Relaxed point defects in PtS (P42/mmc)

Each is one defect in a periodic cell, named by the atoms that it adds and removes. Nearby atoms may have rearranged, and its site needn't be the most stable one. Unless it was free, the lattice is the bulk crystal's, which may come from another functional.

One Pt vacancy (Pt23S24, charge -2), loosely relaxed in r2SCAN:
47
Lattice="-3.4953 6.9905 -6.1119 -3.4953 -6.9905 -6.1119 -10.4858 0 0" pbc="T T T"
S -13.981 -0.006 -10.696
S -10.478 -0.003 -10.695
S -6.991 0.06 -10.71
Pt -12.248 -3.466 -9.17
Pt -8.739 -3.483 -9.175
Pt -15.722 -3.44 -9.166
Pt -5.248 -0.053 -9.176
Pt -12.231 -0.005 -9.165
Pt -8.722 -0.023 -9.167
S -6.978 -0.015 -7.655
S -6.985 3.517 -7.652
S -13.98 -3.555 -7.63
S -10.491 -3.493 -7.643
S -6.989 -3.489 -7.643
S -13.977 -0.024 -7.634
S -10.48 0.006 -7.635
S -13.981 3.519 -7.634
S -10.492 3.489 -7.632
Pt -10.496 -5.245 -6.114
Pt -6.984 -5.243 -6.114
Pt -3.501 -1.795 -6.113
Pt -10.487 -1.747 -6.114
Pt -6.989 -1.747 -6.117
Pt -13.98 1.748 -6.115
Pt -10.5 1.746 -6.095
Pt -6.972 1.751 -6.134
Pt -10.485 5.243 -6.111
Pt -6.985 5.242 -6.112
Pt -13.973 5.292 -6.115
S -3.506 -3.553 -4.59
S -10.494 -3.49 -4.587
S -6.987 -3.489 -4.585
S -10.491 -0.02 -4.576
S -6.983 0.006 -4.597
S -3.493 -0.022 -4.594
S -10.495 3.512 -4.573
S -6.996 3.49 -4.591
S -3.498 3.519 -4.595
Pt -8.744 -3.49 -3.056
Pt -5.235 -3.453 -3.051
Pt -1.759 -3.445 -3.06
Pt -12.221 -0.052 -3.055
Pt -8.745 -0.035 -3.067
Pt -5.236 0.001 -3.063
S -6.993 -0.007 -1.534
S -3.487 -0.006 -1.53
S -10.473 0.058 -1.527

One Pt vacancy (Pt23S24, charge -1, atomic moments summing to 0.8 μB), loosely relaxed in r2SCAN:
47
Lattice="-3.4953 6.9905 -6.1119 -3.4953 -6.9905 -6.1119 -10.4858 0 0" pbc="T T T"
S -13.985 -0.005 -10.692
S -10.483 0.002 -10.698
S -6.984 0.064 -10.669
Pt -15.724 -3.451 -9.183
Pt -12.245 -3.472 -9.176
Pt -12.233 -0.009 -9.165
Pt -8.725 -0.022 -9.164
Pt -5.246 -0.038 -9.157
S -13.986 -3.558 -7.671
S -10.487 -3.496 -7.642
S -6.985 -3.489 -7.648
S -13.972 -0.04 -7.622
S -10.483 0.003 -7.641
S -6.984 -0.012 -7.64
S -13.971 3.536 -7.624
S -10.49 3.5 -7.636
S -6.987 3.508 -7.637
Pt -10.483 -5.241 -6.108
Pt -7.005 -5.243 -6.12
Pt -3.503 -1.852 -6.113
Pt -6.993 -1.75 -6.115
Pt -10.483 -1.746 -6.117
Pt -13.977 1.748 -6.114
Pt -10.498 1.749 -6.109
Pt -6.967 1.747 -6.12
Pt -10.483 5.247 -6.113
Pt -6.993 5.242 -6.111
Pt -13.973 5.348 -6.116
S -3.492 -3.556 -4.552
S -10.491 -3.485 -4.583
S -6.987 -3.497 -4.586
S -10.487 -0.011 -4.592
S -6.984 -0.003 -4.592
S -3.504 -0.039 -4.605
S -10.491 3.509 -4.588
S -6.991 3.493 -4.588
S -3.503 3.536 -4.606
Pt -8.74 -3.486 -3.054
Pt -12.227 -0.047 -3.074
Pt -8.747 -0.023 -3.067
Pt -5.24 -0.008 -3.062
Pt -5.242 3.505 -3.064
Pt -5.233 -3.47 -3.049
Pt -1.753 -3.45 -3.043
S -10.488 0.062 -1.565
S -6.992 0.003 -1.53
S -3.488 -0.009 -1.533

One interstitial Pt atom (Pt25S24, charge +4), relaxed in r2SCAN:
49
Lattice="-3.4953 6.9905 -6.1119 -3.4953 -6.9905 -6.1119 -10.4858 0 0" pbc="T T T"
S -13.911 -0.047 -10.697
S -10.449 -0.027 -10.665
S -7.009 -0.293 -10.567
Pt -15.695 -3.427 -9.186
Pt -12.189 0.001 -9.158
Pt -12.182 3.476 -9.16
Pt -15.671 -0.183 -9.146
Pt -8.718 -0.081 -9.12
S -13.933 -3.429 -7.721
S -13.909 3.478 -7.651
S -10.446 -3.511 -7.621
S -6.975 -3.465 -7.621
S -13.917 0.019 -7.646
S -10.466 0.018 -7.621
S -6.952 -0.032 -7.594
S -10.461 3.478 -7.628
S -6.955 3.522 -7.593
Pt -4.323 -5.256 -6.723
Pt -10.457 -5.239 -6.078
Pt -6.935 -5.245 -6.075
Pt -13.981 -1.746 -6.144
Pt -10.415 -1.737 -6.123
Pt -6.974 -1.746 -6.072
Pt -6.919 1.745 -6.107
Pt -13.951 1.753 -6.116
Pt -10.484 1.751 -6.106
Pt -10.429 5.238 -6.123
Pt -6.977 5.234 -6.076
Pt -13.953 5.253 -6.145
Pt -2.719 -5.235 -4.584
S -6.953 -3.477 -4.553
S -10.407 -3.438 -4.585
S -10.423 0 -4.605
S -6.929 0.019 -4.576
S -3.475 0.017 -4.591
S -10.444 3.498 -4.604
S -6.945 3.473 -4.573
S -3.49 3.488 -4.6
S -3.513 -3.185 -4.449
Pt -12.172 -0.091 -3.073
Pt -8.667 0.07 -3.059
Pt -8.695 3.446 -3.053
Pt -5.222 -3.43 -3.006
Pt -12.174 -3.291 -3.031
Pt -5.203 0.029 -3.043
Pt -5.216 3.465 -3.045
S -10.401 -0.071 -1.62
S -6.936 0.024 -1.508
S -3.463 -0.038 -1.511

One interstitial Pt atom (Pt25S24, charge +2), loosely relaxed in r2SCAN:
49
Lattice="-3.4953 6.9905 -6.1119 -3.4953 -6.9905 -6.1119 -10.4858 0 0" pbc="T T T"
S -13.975 -0.006 -10.689
S -10.495 0.024 -10.677
S -6.99 0.011 -10.704
Pt -15.632 1.602 -10.712
Pt -8.747 -3.44 -9.21
Pt -5.257 -3.403 -9.179
Pt -12.249 0.038 -9.127
Pt -8.717 0.014 -9.139
Pt -12.248 3.474 -9.137
Pt -8.752 3.494 -9.137
Pt -5.247 -0.417 -8.983
S -14.006 -3.465 -7.67
S -10.454 -3.473 -7.704
S -7.023 -3.463 -7.647
S -13.963 -0.029 -7.576
S -10.477 0.004 -7.632
S -7.023 -0.043 -7.58
S -13.988 3.542 -7.61
S -10.492 3.497 -7.627
S -7.009 3.541 -7.606
Pt -10.085 -5.231 -6.277
Pt -3.784 -5.221 -6.216
Pt -10.495 5.274 -6.151
Pt -6.993 -5.242 -6.13
Pt -13.914 -1.756 -6.104
Pt -10.459 -1.77 -6.143
Pt -7.088 -1.755 -6.077
Pt -10.506 1.752 -6.107
Pt -6.931 1.752 -6.123
Pt -3.536 1.76 -6.113
Pt -13.942 5.279 -6.126
Pt -7.04 5.256 -6.089
S -10.457 -3.502 -4.584
S -7.015 -3.519 -4.565
S -3.536 -3.49 -4.571
S -10.474 -0.01 -4.6
S -6.998 0.01 -4.59
S -3.477 -0.004 -4.601
S -10.502 3.517 -4.598
S -7.011 3.494 -4.6
S -3.497 3.53 -4.608
Pt -12.225 -0.063 -3.081
Pt -5.228 -0.061 -3.101
Pt -8.727 0.104 -3.058
Pt -8.751 3.421 -3.062
Pt -1.766 -3.245 -2.969
S -10.508 0.009 -1.564
S -6.928 0.001 -1.592
S -3.494 -0.026 -1.543

One interstitial Pt atom (Pt25S24, charge +3, atomic moments summing to 0.9 μB), loosely relaxed in r2SCAN:
49
Lattice="-3.4953 6.9905 -6.1119 -3.4953 -6.9905 -6.1119 -10.4858 0 0" pbc="T T T"
S -13.91 -0.049 -10.696
S -10.443 -0.025 -10.668
S -7 -0.29 -10.568
Pt -6.192 1.758 -10.639
Pt -15.693 -3.398 -9.191
Pt -12.184 0.017 -9.161
Pt -12.185 3.474 -9.161
Pt -15.664 -0.205 -9.14
Pt -8.718 -0.106 -9.116
S -13.932 -3.421 -7.727
S -13.911 3.478 -7.651
S -10.448 -3.513 -7.624
S -6.971 -3.464 -7.625
S -13.911 0.013 -7.646
S -10.465 0.02 -7.622
S -6.95 -0.039 -7.598
S -10.469 3.472 -7.621
S -6.957 3.528 -7.597
Pt -4.307 -5.25 -6.719
Pt -10.458 -5.24 -6.079
Pt -6.936 -5.245 -6.08
Pt -13.965 -1.747 -6.142
Pt -10.406 -1.738 -6.126
Pt -6.971 -1.747 -6.074
Pt -13.959 1.749 -6.119
Pt -10.484 1.748 -6.101
Pt -6.92 1.745 -6.114
Pt -13.949 5.247 -6.144
Pt -10.432 5.239 -6.126
Pt -6.989 5.235 -6.077
S -6.952 -3.477 -4.554
S -10.413 -3.44 -4.586
S -10.431 -0.006 -4.605
S -6.933 0.02 -4.578
S -3.479 0.015 -4.594
S -10.446 3.503 -4.605
S -6.943 3.472 -4.578
S -3.486 3.484 -4.597
S -3.516 -3.191 -4.448
Pt -12.18 -0.105 -3.08
Pt -8.677 0.063 -3.063
Pt -8.693 3.455 -3.063
Pt -5.231 -3.407 -2.997
Pt -12.174 -3.27 -3.028
Pt -5.206 0.023 -3.045
Pt -5.216 3.471 -3.047
S -10.415 -0.075 -1.618
S -6.943 0.024 -1.511
S -3.465 -0.038 -1.514

One interstitial Pt atom (Pt25S24, charge +1, atomic moments summing to 0.9 μB), loosely relaxed in r2SCAN:
49
Lattice="-3.4953 6.9905 -6.1119 -3.4953 -6.9905 -6.1119 -10.4858 0 0" pbc="T T T"
S -13.945 -0.02 -10.699
S -10.484 0.02 -10.687
S -6.985 -0.007 -10.688
Pt -15.635 1.583 -10.72
Pt -8.744 -3.437 -9.212
Pt -5.257 -3.403 -9.18
Pt -12.227 0.032 -9.138
Pt -8.723 0.008 -9.142
Pt -12.255 3.481 -9.145
Pt -8.768 3.502 -9.142
Pt -5.239 -0.413 -9.007
S -14.011 -3.459 -7.663
S -10.445 -3.459 -7.691
S -7.02 -3.459 -7.649
S -13.946 -0.032 -7.596
S -10.472 0.014 -7.627
S -7.019 -0.047 -7.587
S -13.997 3.54 -7.628
S -10.506 3.488 -7.628
S -7.024 3.534 -7.611
Pt -10.097 -5.23 -6.257
Pt -3.788 -5.215 -6.195
Pt -7.002 -5.241 -6.133
Pt -7.091 -1.756 -6.077
Pt -13.922 -1.744 -6.102
Pt -10.456 -1.749 -6.132
Pt -10.514 1.753 -6.099
Pt -6.957 1.75 -6.115
Pt -3.521 1.761 -6.122
Pt -13.944 5.271 -6.126
Pt -10.467 5.254 -6.141
Pt -7.036 5.255 -6.097
S -10.462 -3.499 -4.597
S -7.021 -3.518 -4.569
S -3.559 -3.475 -4.576
S -10.47 -0.002 -4.586
S -7 0.005 -4.584
S -3.471 0.005 -4.603
S -10.497 3.516 -4.589
S -7.013 3.5 -4.597
S -3.497 3.525 -4.611
Pt -12.222 -0.052 -3.075
Pt -5.224 -0.047 -3.101
Pt -8.748 3.435 -3.056
Pt -1.786 -3.264 -2.99
Pt -8.724 0.078 -3.047
S -6.918 -0.01 -1.576
S -10.509 0.011 -1.548
S -3.492 -0.024 -1.546

Pt in place of one S atom (Pt25S23, charge +2), loosely relaxed in r2SCAN:
48
Lattice="-3.4953 6.9905 -6.1119 -3.4953 -6.9905 -6.1119 -10.4858 0 0" pbc="T T T"
Pt -8.355 -0.218 -11.548
S -14.153 0.02 -10.71
S -10.692 -0.004 -10.627
Pt -12.174 -3.449 -9.173
Pt -5.451 0.032 -9.236
Pt -12.19 3.499 -9.163
Pt -8.954 -0.062 -9.067
Pt -12.451 0.024 -9.121
S -10.426 -3.476 -7.653
S -7.127 -0.006 -7.693
S -10.439 3.48 -7.651
S -13.884 -3.48 -7.622
S -6.941 -3.528 -7.628
S -14.218 0.009 -7.647
S -10.662 0.011 -7.577
S -13.915 3.502 -7.639
S -6.966 3.528 -7.641
Pt -7.015 1.75 -6.155
Pt -13.76 -5.252 -6.126
Pt -7.016 -5.258 -6.076
Pt -10.515 -5.23 -6.125
Pt -6.985 -1.751 -6.145
Pt -10.515 -1.74 -6.102
Pt -3.54 -1.742 -6.109
Pt -10.501 1.754 -6.095
Pt -3.526 1.776 -6.117
Pt -13.516 5.232 -6.112
Pt -10.551 5.237 -6.131
Pt -7.09 5.251 -6.091
S -10.454 -3.483 -4.585
S -6.95 -3.488 -4.589
S -3.411 -3.507 -4.58
S -10.51 0.001 -4.574
S -6.982 0.006 -4.645
S -3.488 0.018 -4.581
S -10.45 3.497 -4.57
S -6.946 3.48 -4.593
S -3.359 3.505 -4.557
Pt -5.189 -3.494 -3.07
Pt -8.713 0.012 -3.111
Pt -5.248 0.026 -3.084
Pt -5.176 3.512 -3.073
Pt -12.178 -3.404 -3.025
Pt -1.737 -0.015 -3.02
Pt -12.156 3.414 -3.01
S -6.994 0.015 -1.559
S -10.349 0.012 -1.518
S -3.545 0.006 -1.533

Pt in place of one S atom (Pt25S23, charge +4), loosely relaxed in r2SCAN:
48
Lattice="-3.4953 6.9905 -6.1119 -3.4953 -6.9905 -6.1119 -10.4858 0 0" pbc="T T T"
Pt -8.461 0.031 -11.785
S -14.149 -0.003 -10.688
S -10.685 0.001 -10.623
Pt -8.891 -0.004 -9.158
Pt -5.423 -0.002 -9.191
Pt -12.22 -3.511 -9.144
Pt -12.417 0.009 -9.124
S -7.119 0 -7.699
S -13.942 -3.524 -7.618
S -10.457 -3.491 -7.647
S -6.996 -3.539 -7.628
S -14.174 0.009 -7.629
S -10.587 -0.004 -7.618
S -13.911 3.536 -7.613
S -10.433 3.483 -7.65
S -6.984 3.539 -7.63
Pt -7.018 -1.755 -6.153
Pt -7.036 1.756 -6.156
Pt -13.539 -5.263 -6.087
Pt -7.087 -5.265 -6.078
Pt -10.537 -5.229 -6.106
Pt -3.515 -1.782 -6.105
Pt -10.49 -1.744 -6.114
Pt -10.483 1.741 -6.116
Pt -3.522 1.792 -6.104
Pt -10.544 5.223 -6.113
Pt -13.572 5.268 -6.069
Pt -7.074 5.261 -6.085
S -6.98 0.001 -4.657
S -10.463 -3.458 -4.565
S -6.971 -3.484 -4.587
S -3.371 -3.509 -4.551
S -10.484 -0.002 -4.583
S -3.471 0.005 -4.595
S -10.485 3.455 -4.564
S -6.994 3.481 -4.576
S -3.405 3.526 -4.536
Pt -5.188 -3.514 -3.073
Pt -8.689 -0.008 -3.112
Pt -5.244 0.002 -3.1
Pt -5.22 3.482 -3.063
Pt -8.696 -3.466 -3.034
Pt -12.178 -3.331 -2.991
Pt -12.211 -0.005 -3.025
Pt -1.714 3.34 -2.992
S -3.558 -0.007 -1.553
S -10.301 -0.006 -1.505
S -6.975 -0.004 -1.547

Pt in place of one S atom (Pt25S23, charge +3, atomic moments summing to 0.9 μB), relaxed in r2SCAN:
48
Lattice="-3.4953 6.9905 -6.1119 -3.4953 -6.9905 -6.1119 -10.4858 0 0" pbc="T T T"
Pt -8.46 -0.025 -11.735
S -14.142 0.005 -10.697
S -10.692 -0.006 -10.624
Pt -12.209 -3.507 -9.154
Pt -5.427 0.023 -9.218
Pt -12.427 0.012 -9.12
Pt -8.917 -0.03 -9.132
S -7.12 -0.005 -7.707
S -10.435 3.48 -7.652
S -13.927 -3.514 -7.612
S -10.452 -3.481 -7.646
S -6.982 -3.531 -7.63
S -14.189 0.008 -7.629
S -10.608 0.002 -7.601
S -13.909 3.53 -7.611
S -6.981 3.527 -7.633
Pt -7.001 -1.753 -6.153
Pt -7.023 1.747 -6.158
Pt -13.593 -5.278 -6.089
Pt -7.072 -5.266 -6.084
Pt -10.542 -5.23 -6.114
Pt -3.521 -1.771 -6.099
Pt -10.507 -1.741 -6.105
Pt -10.476 1.747 -6.107
Pt -3.515 1.787 -6.102
Pt -10.529 5.231 -6.122
Pt -13.559 5.276 -6.072
Pt -7.097 5.254 -6.09
S -6.976 -0.001 -4.655
S -10.465 -3.47 -4.569
S -6.962 -3.489 -4.592
S -3.377 -3.516 -4.554
S -10.493 0.001 -4.577
S -3.47 0.009 -4.587
S -10.475 3.475 -4.566
S -6.984 3.477 -4.584
S -3.392 3.526 -4.543
Pt -5.189 -3.512 -3.073
Pt -8.693 -0.017 -3.113
Pt -5.242 0.018 -3.096
Pt -5.211 3.5 -3.068
Pt -8.696 -3.482 -3.044
Pt -12.177 -3.356 -2.994
Pt -12.21 0.003 -3.018
Pt -12.189 3.383 -2.997
S -6.977 0.004 -1.555
S -3.555 -0.005 -1.55
S -10.306 -0.005 -1.51

S in place of one Pt atom (Pt45S47, charge +2), loosely relaxed in r2SCAN:
92
Lattice="-6.9905 -10.4858 0 -10.4858 3.4953 6.1119 -3.4953 -3.4953 -12.2239" pbc="T T T"
S -10.489 -10.472 -10.652
S -6.988 -6.99 -10.696
S -3.498 -3.511 -10.651
Pt -12.239 -10.506 -9.168
Pt -8.733 -10.499 -9.169
Pt -12.23 -6.996 -9.167
Pt -8.735 -7.006 -9.171
Pt -8.749 -3.51 -9.166
Pt -5.253 -3.489 -9.168
S -17.469 -10.48 -7.638
S -13.986 -10.477 -7.638
S -10.485 -10.489 -7.631
S -13.973 -6.972 -7.637
S -10.48 -6.993 -7.638
S -6.988 -6.993 -7.645
S -10.492 -3.497 -7.639
S -7 -3.497 -7.642
S -3.499 -3.496 -7.631
Pt -17.438 -8.737 -6.111
Pt -13.99 -8.723 -6.111
Pt -10.493 -8.736 -6.109
Pt -7 -8.741 -6.117
Pt -17.469 -5.243 -6.111
Pt -13.98 -5.215 -6.112
Pt -10.481 -5.24 -6.109
Pt -6.989 -5.242 -6.116
Pt -13.977 -1.682 -6.11
Pt -10.488 -1.744 -6.112
Pt -6.997 -1.743 -6.113
Pt -3.491 -1.747 -6.105
S -17.469 -10.476 -4.585
S -13.988 -10.478 -4.586
S -10.495 -10.483 -4.579
S -17.465 -6.989 -4.586
S -13.982 -6.972 -4.588
S -10.49 -6.986 -4.582
S -6.99 -6.992 -4.591
S -13.98 -3.462 -4.587
S -10.486 -3.489 -4.582
S -6.994 -3.495 -4.584
S -3.499 -3.495 -4.577
Pt -12.242 -10.488 -3.057
Pt -8.747 -10.473 -3.055
Pt -15.724 -6.988 -3.054
Pt -12.237 -6.984 -3.059
Pt -8.743 -7.006 -3.053
Pt -5.235 -6.997 -3.054
Pt -15.727 -3.485 -3.056
Pt -12.232 -3.486 -3.055
Pt -8.74 -3.507 -3.056
Pt -5.245 -3.506 -3.054
Pt -12.232 0.011 -3.057
Pt -8.738 -0.008 -3.053
S -6.991 -6.976 -1.571
S -17.471 -6.995 -1.533
S -13.978 -7 -1.526
S -10.497 -7.002 -1.526
S -13.978 -3.497 -1.526
S -10.486 -3.505 -1.529
S -6.992 -3.53 -1.524
S -3.497 -3.498 -1.527
S -10.484 -0.008 -1.53
S -6.993 -0.02 -1.524
S -3.51 -0.004 -1.526
Pt -13.967 -8.754 -0.001
Pt -17.469 -8.744 -0.003
Pt -10.515 -8.743 -0.001
S -6.99 -8.735 0.001
Pt -6.996 -5.309 0
Pt -13.976 -5.249 0.002
Pt -10.487 -5.249 0.001
Pt -13.983 -1.751 0.006
Pt -10.489 -1.753 -0.002
Pt -6.992 -1.776 0.001
Pt -3.503 -1.75 0
S -17.482 -6.991 1.519
S -13.98 -7.002 1.527
S -10.498 -7 1.527
S -13.974 -3.496 1.532
S -10.481 -3.496 1.528
S -6.991 -3.526 1.525
S -10.492 0 1.527
S -7 -0.019 1.526
S -3.513 0 1.527
Pt -15.727 -6.975 3.056
Pt -12.235 -6.991 3.057
Pt -12.224 -3.484 3.056
Pt -12.237 0.014 3.06
Pt -8.742 0.001 3.056
S -17.477 -7.007 4.539
S -13.965 -3.498 4.587
S -10.486 0.031 4.588

S in place of one Pt atom (Pt45S47, charge +1, atomic moments summing to 0.9 μB), relaxed in r2SCAN:
92
Lattice="-6.9905 -10.4858 0 -10.4858 3.4953 6.1119 -3.4953 -3.4953 -12.2239" pbc="T T T"
S -6.989 -6.99 -10.698
S -10.489 -10.474 -10.649
S -3.499 -3.509 -10.648
Pt -12.239 -10.493 -9.159
Pt -8.734 -10.486 -9.164
Pt -12.233 -6.993 -9.166
Pt -8.735 -6.999 -9.17
Pt -8.746 -3.502 -9.166
Pt -5.251 -3.494 -9.158
S -17.47 -10.482 -7.64
S -13.989 -10.48 -7.634
S -10.484 -10.488 -7.628
S -13.978 -6.972 -7.636
S -10.482 -6.992 -7.64
S -6.987 -6.992 -7.644
S -10.489 -3.494 -7.639
S -7.001 -3.494 -7.637
S -3.494 -3.494 -7.628
Pt -17.444 -8.736 -6.112
Pt -13.984 -8.724 -6.11
Pt -10.481 -8.734 -6.111
Pt -6.988 -8.74 -6.121
Pt -17.47 -5.243 -6.113
Pt -13.979 -5.213 -6.113
Pt -10.484 -5.239 -6.112
Pt -6.988 -5.242 -6.116
Pt -13.977 -1.685 -6.113
Pt -10.482 -1.743 -6.114
Pt -6.993 -1.744 -6.109
Pt -3.499 -1.747 -6.102
S -17.467 -10.479 -4.585
S -13.986 -10.478 -4.584
S -10.496 -10.48 -4.582
S -17.468 -6.987 -4.586
S -13.984 -6.97 -4.59
S -10.492 -6.985 -4.587
S -6.992 -6.992 -4.595
S -13.98 -3.462 -4.588
S -10.485 -3.487 -4.585
S -6.991 -3.497 -4.584
S -3.498 -3.494 -4.579
Pt -12.238 -10.495 -3.056
Pt -8.743 -10.486 -3.061
Pt -15.725 -6.981 -3.056
Pt -12.237 -6.984 -3.061
Pt -8.744 -6.999 -3.057
Pt -5.236 -6.992 -3.065
Pt -15.727 -3.484 -3.058
Pt -12.231 -3.485 -3.056
Pt -8.74 -3.506 -3.056
Pt -5.243 -3.508 -3.053
Pt -12.229 0.006 -3.054
Pt -8.736 -0.006 -3.051
S -6.988 -6.977 -1.575
S -17.467 -6.997 -1.53
S -13.978 -6.998 -1.528
S -10.497 -6.998 -1.527
S -13.979 -3.493 -1.528
S -10.486 -3.504 -1.527
S -6.991 -3.528 -1.524
S -3.495 -3.496 -1.526
S -10.48 -0.007 -1.526
S -6.989 -0.02 -1.523
S -3.504 -0.004 -1.526
Pt -13.978 -8.752 -0.003
Pt -17.483 -8.742 -0.002
Pt -10.519 -8.741 0
S -6.991 -8.736 0
Pt -6.995 -5.304 0.001
Pt -13.979 -5.247 -0.003
Pt -10.491 -5.248 0.001
Pt -10.486 -1.753 0
Pt -6.993 -1.776 0.001
Pt -13.984 -1.748 0.004
Pt -3.501 -1.748 0.001
S -17.479 -6.989 1.516
S -13.974 -6.997 1.522
S -10.493 -6.995 1.527
S -13.971 -3.497 1.525
S -10.482 -3.497 1.527
S -6.992 -3.526 1.525
S -10.489 0.001 1.527
S -6.993 -0.018 1.523
S -3.506 0.001 1.529
Pt -15.724 -6.985 3.047
Pt -12.234 -6.99 3.056
Pt -12.226 -3.49 3.054
Pt -12.235 0.009 3.058
Pt -8.738 0.003 3.054
S -17.474 -7.003 4.536
S -13.97 -3.497 4.583
S -10.484 0.032 4.587
